Relaxed point defects in MoBeSi (Pnma)

Each is one defect in a periodic cell, named by the atoms that it adds and removes. Nearby atoms may have rearranged, and its site needn't be the most stable one. Unless it was free, the lattice is the bulk crystal's, which may come from another functional.

One interstitial H atom (Be16HMo16Si16), relaxed in r2SCAN with the lattice free:
49
Lattice="6.2046 6.6413 0.0027 -6.2046 6.6413 -0.0026 6.2076 0 7.092" pbc="T T T"
Be 0.77 0.845 0.51
Be 0.781 4.159 0.526
Be 0.77 7.473 0.51
Be 0.766 10.8 0.511
Si -1.601 4.159 0.771
Si -1.595 7.472 0.804
Si 4.609 7.488 0.807
Si -1.584 10.8 0.795
Mo 2.745 2.496 1.327
Mo -3.47 5.812 1.331
Mo 2.745 5.822 1.327
Mo 2.735 9.147 1.334
Mo -0.369 2.516 2.199
Mo -0.369 5.802 2.199
Mo 5.837 5.828 2.19
Mo -0.368 9.131 2.188
Si 1.587 4.159 2.733
Si 1.506 7.474 2.714
Si 7.711 7.486 2.717
Si 1.476 10.8 2.709
Be 3.919 4.159 3.004
Be -2.345 7.482 2.999
Be 3.86 7.477 3.002
Be 3.766 10.8 3.017
H -0.644 4.159 3.126
Be 2.323 2.483 4.069
Be 2.323 5.835 4.069
Be 8.506 5.821 4.06
Be 2.301 9.139 4.057
Si 4.682 2.489 4.348
Si 4.682 5.83 4.348
Si -1.547 5.841 4.36
Si 4.658 9.119 4.363
Mo 6.549 4.159 4.879
Mo 0.353 7.476 4.876
Mo 6.558 7.483 4.878
Mo 6.567 10.8 4.882
Mo 3.452 4.159 5.729
Mo 3.45 7.473 5.743
Mo 9.654 7.486 5.745
Mo 3.462 10.8 5.726
Si 7.785 2.503 6.265
Si 1.58 5.821 6.267
Si 7.785 5.815 6.265
Si 7.785 9.138 6.27
Be 5.427 2.493 6.543
Be 5.427 5.825 6.543
Be 5.418 9.131 6.557
Be 5.418 12.47 6.557
